Relaxed structures from a DFT study of CH2F2 adsorbed on amorphous Al2O3 with 7.2 OH per nm²

They can include metastable forms and reference structures, such as a clean host or a free molecule. Learned potentials proposed many of the starting structures, and made any amorphous part.

A slab (Al36CF2H16O61), relaxed in r2SCAN+rVV10 with the first 52 atoms held:
116
Lattice="10.3634 0 0 -0.0736 10.699 0 0 0 29" pbc="T T F"
H 0.559 4.656 5
H 9.607 0.713 5.199
H 5.632 10.403 5.731
O 0.467 5.129 5.829
O 9.748 10.666 5.761
H 9.216 6.821 6.071
O 5.081 10.394 6.52
H 5.85 3.325 6.611
H 1.074 0.032 6.696
O 8.667 6.339 6.703
O 9.895 2.857 6.856
O 7.309 9.059 6.923
O 7.394 1.112 7.008
O 5.21 2.731 7.013
O 2.407 3.369 7.13
Al 9.449 4.684 7.081
Al 1.776 5.05 7.104
O 2.843 6.349 7.106
Al 8.641 10.293 7.097
O 1.708 0.529 7.281
Al 1.059 2.227 7.485
Al 5.694 1.061 7.626
O 7.882 4.029 7.639
O 9.609 8.793 7.656
Al 8.473 2.212 7.85
Al 5.698 9.097 7.78
Al 8.071 7.673 7.858
O 3.776 9.044 8.201
Al 3.864 3.176 8.336
O 0.419 4.942 8.326
O 9.387 0.712 8.424
Al 3.141 7.388 8.432
O 4.031 1.361 8.509
O 6.329 7.542 8.528
Al 2.936 10.63 8.5
O 5.972 10.427 8.972
Al 6.879 4.149 9.114
O 0.801 2.328 9.245
O 5.134 4.168 9.174
Al 10.305 8.272 9.16
O 1.593 7.613 9.329
O 9.011 7.104 9.36
O 7.605 2.534 9.503
O 2.728 4.054 9.619
Al 0.226 0.58 9.739
O 4.096 6.629 9.674
Al 0.954 4.024 9.782
O 1.936 10.629 9.955
O 7.274 5.504 10.122
Al 5.875 6.843 10.183
O 9.971 9.604 10.252
Al 4.009 4.947 10.604
Al 5.885 10.117 10.636
Al 8.892 5.936 10.701
O 10.058 4.549 10.957
Al 8.014 1.818 11.09
Al 1.99 7.268 11.083
O 9.742 1.323 11.227
O 6.375 8.45 11.191
O 4.384 10.543 11.477
O 6.878 0.556 11.573
O 2.474 5.647 11.567
O 5.236 5.971 11.619
O 0.273 7.425 11.669
Al 2.553 10.399 11.689
O 4.502 3.573 11.777
Al 10.099 9.125 11.896
O 2.74 8.532 12.059
O 7.62 3.117 12.184
O 2.301 1.433 12.312
O 8.617 5.936 12.509
O 0.881 10.223 12.536
Al 0.405 1.201 12.735
Al 3.482 2.586 12.838
Al 6.002 3.339 12.784
Al 9.684 4.376 12.813
Al 7.067 8.513 12.871
Al 5.355 0.245 13.012
O 8.82 8.623 12.963
Al 2.269 5.352 13.31
Al 5.127 6.146 13.323
O 0.292 2.917 13.359
O 5.065 1.913 13.498
O 0.552 5.526 13.545
Al 9.966 7.055 13.474
H 1.242 3.249 13.68
O 2.611 3.735 13.806
O 6.488 7.151 13.798
O 6.617 10.001 13.772
O 6.043 4.721 13.919
O 3.49 6.564 13.873
Al 2.863 8.338 13.93
O 3.903 9.981 13.867
O 9.414 0.915 13.973
Al 7.639 5.641 14.084
O 0.995 8.058 14.199
O 8.65 4.154 14.333
Al 8.019 10.661 14.665
H 3.911 10.096 14.83
Al 9.15 2.528 14.852
O 8.846 6.752 14.944
H 0.802 8.516 15.028
F 1.932 0.71 15.278
O 7.583 1.585 15.335
H 8.539 7.598 15.337
O 3.109 8.604 15.681
O 8.368 9.411 15.813
H 6.933 1.822 15.996
O 10.062 2.616 16.318
H 3.002 7.857 16.269
H 9.044 9.597 16.467
C 1.681 0.375 16.581
H 0.011 3.49 16.555
F 0.662 10.069 16.567
H 2.518 10.654 17.004
H 1.239 1.239 17.07

A slab (Al36CF2H16O61), relaxed in r2SCAN+rVV10 with the first 52 atoms held:
116
Lattice="10.3634 0 0 -0.0736 10.699 0 0 0 29" pbc="T T F"
H 0.559 4.656 5
H 9.607 0.713 5.199
H 5.632 10.403 5.731
O 0.467 5.129 5.829
O 9.748 10.666 5.761
H 9.216 6.821 6.071
O 5.081 10.394 6.52
H 5.85 3.325 6.611
H 1.074 0.032 6.696
O 8.667 6.339 6.703
O 9.895 2.857 6.856
O 7.309 9.059 6.923
O 7.394 1.112 7.008
O 5.21 2.731 7.013
O 2.407 3.369 7.13
Al 9.449 4.684 7.081
Al 1.776 5.05 7.104
O 2.843 6.349 7.106
Al 8.641 10.293 7.097
O 1.708 0.529 7.281
Al 1.059 2.227 7.485
Al 5.694 1.061 7.626
O 7.882 4.029 7.639
O 9.609 8.793 7.656
Al 8.473 2.212 7.85
Al 5.698 9.097 7.78
Al 8.071 7.673 7.858
O 3.776 9.044 8.201
Al 3.864 3.176 8.336
O 0.419 4.942 8.326
O 9.387 0.712 8.424
Al 3.141 7.388 8.432
O 4.031 1.361 8.509
O 6.329 7.542 8.528
Al 2.936 10.63 8.5
O 5.972 10.427 8.972
Al 6.879 4.149 9.114
O 0.801 2.328 9.245
O 5.134 4.168 9.174
Al 10.305 8.272 9.16
O 1.593 7.613 9.329
O 9.011 7.104 9.36
O 7.605 2.534 9.503
O 2.728 4.054 9.619
Al 0.226 0.58 9.739
O 4.096 6.629 9.674
Al 0.954 4.024 9.782
O 1.936 10.629 9.955
O 7.274 5.504 10.122
Al 5.875 6.843 10.183
O 9.971 9.604 10.252
Al 4.009 4.947 10.604
Al 5.892 10.124 10.641
Al 8.893 5.935 10.698
O 10.053 4.547 10.953
Al 8.022 1.817 11.088
Al 1.988 7.267 11.083
O 9.749 1.325 11.224
O 6.373 8.447 11.187
O 4.391 10.533 11.494
O 6.898 0.553 11.572
O 2.476 5.648 11.572
O 5.234 5.972 11.621
O 0.264 7.421 11.662
Al 2.554 10.399 11.686
O 4.512 3.571 11.768
Al 10.098 9.126 11.899
O 2.734 8.532 12.061
O 7.637 3.124 12.183
O 2.304 1.441 12.284
O 8.609 5.93 12.509
O 0.885 10.224 12.537
Al 0.414 1.202 12.73
Al 3.486 2.587 12.823
Al 6.01 3.333 12.776
Al 9.665 4.361 12.806
Al 7.061 8.504 12.865
Al 5.331 0.227 13.044
O 8.812 8.622 12.961
O 0.292 2.916 13.347
Al 2.264 5.353 13.315
Al 5.121 6.142 13.325
O 5.068 1.91 13.489
O 0.543 5.509 13.536
Al 9.955 7.039 13.458
H 1.225 3.249 13.671
O 2.628 3.737 13.809
O 6.485 7.145 13.803
O 6.61 9.986 13.775
O 6.04 4.714 13.916
O 3.487 6.569 13.885
Al 2.841 8.343 13.937
O 3.877 9.979 13.896
O 9.415 0.919 13.961
Al 7.633 5.634 14.087
O 0.972 8.046 14.166
O 8.643 4.144 14.345
Al 8.028 10.651 14.643
Al 9.14 2.514 14.856
O 8.848 6.741 14.942
H 3.84 10.14 14.855
F 1.891 0.913 15.132
H 0.834 8.382 15.061
O 7.57 1.563 15.321
H 8.561 7.59 15.339
O 2.963 8.612 15.702
O 8.457 9.416 15.788
H 6.818 1.812 15.859
H 2.368 2.584 16.123
C 2.425 1.506 16.245
F 3.748 1.134 16.29
O 10.097 2.568 16.296
H 3.036 7.85 16.274
H 8.927 9.663 16.585
H 10.173 3.427 16.712
H 1.916 1.114 17.123

A slab (Al36CF2H16O61), relaxed in r2SCAN+rVV10 with the first 52 atoms held:
116
Lattice="10.3634 0 0 -0.0736 10.699 0 0 0 29" pbc="T T F"
H 0.559 4.656 5
H 9.607 0.713 5.199
H 5.632 10.403 5.731
O 0.467 5.129 5.829
O 9.748 10.666 5.761
H 9.216 6.821 6.071
O 5.081 10.394 6.52
H 5.85 3.325 6.611
H 1.074 0.032 6.696
O 8.667 6.339 6.703
O 9.895 2.857 6.856
O 7.309 9.059 6.923
O 7.394 1.112 7.008
O 5.21 2.731 7.013
O 2.407 3.369 7.13
Al 9.449 4.684 7.081
Al 1.776 5.05 7.104
O 2.843 6.349 7.106
Al 8.641 10.293 7.097
O 1.708 0.529 7.281
Al 1.059 2.227 7.485
Al 5.694 1.061 7.626
O 7.882 4.029 7.639
O 9.609 8.793 7.656
Al 8.473 2.212 7.85
Al 5.698 9.097 7.78
Al 8.071 7.673 7.858
O 3.776 9.044 8.201
Al 3.864 3.176 8.336
O 0.419 4.942 8.326
O 9.387 0.712 8.424
Al 3.141 7.388 8.432
O 4.031 1.361 8.509
O 6.329 7.542 8.528
Al 2.936 10.63 8.5
O 5.972 10.427 8.972
Al 6.879 4.149 9.114
O 0.801 2.328 9.245
O 5.134 4.168 9.174
Al 10.305 8.272 9.16
O 1.593 7.613 9.329
O 9.011 7.104 9.36
O 7.605 2.534 9.503
O 2.728 4.054 9.619
Al 0.226 0.58 9.739
O 4.096 6.629 9.674
Al 0.954 4.024 9.782
O 1.936 10.629 9.955
O 7.274 5.504 10.122
Al 5.875 6.843 10.183
O 9.971 9.604 10.252
Al 4.009 4.947 10.604
Al 5.893 10.122 10.644
Al 8.887 5.939 10.714
O 10.047 4.543 10.953
Al 8.025 1.816 11.085
Al 1.991 7.262 11.078
O 9.751 1.326 11.212
O 6.374 8.449 11.201
O 4.392 10.534 11.504
O 6.892 0.56 11.576
O 2.475 5.645 11.566
O 5.232 5.976 11.616
O 0.266 7.417 11.656
Al 2.556 10.39 11.684
O 4.521 3.562 11.761
Al 10.094 9.12 11.896
O 2.742 8.527 12.054
O 7.67 3.121 12.192
O 2.31 1.423 12.327
O 8.598 5.924 12.531
O 0.886 10.216 12.527
Al 0.406 1.195 12.709
Al 3.502 2.584 12.826
Al 6.029 3.331 12.769
Al 9.627 4.351 12.809
Al 7.066 8.493 12.885
Al 5.35 0.229 13.047
O 8.815 8.617 12.958
Al 2.261 5.346 13.307
Al 5.141 6.131 13.321
O 0.283 2.903 13.362
Al 9.963 7.021 13.439
O 5.081 1.909 13.492
O 0.54 5.488 13.523
H 1.238 3.253 13.648
O 2.609 3.724 13.792
O 6.486 7.145 13.839
O 6.628 9.991 13.792
O 9.42 0.896 13.93
O 6.045 4.703 13.887
O 3.499 6.551 13.875
Al 2.856 8.319 13.92
O 3.896 9.971 13.91
Al 7.624 5.63 14.21
O 1.002 8.024 14.154
O 8.653 4.133 14.375
Al 8.05 10.649 14.663
Al 9.201 2.5 14.848
O 8.915 6.769 14.941
H 3.909 10.019 14.883
H 0.89 8.25 15.086
H 8.63 7.619 15.338
O 7.65 1.564 15.376
O 2.995 8.579 15.693
O 8.477 9.419 15.815
H 7.047 1.825 16.072
H 3.192 7.824 16.246
O 10.103 2.551 16.32
H 0.616 2.933 16.338
F 7 5.507 16.268
H 9.041 9.676 16.546
H 8.768 4.659 16.78
C 7.788 4.837 17.219
F 7.167 3.661 17.46
H 7.768 5.451 18.118
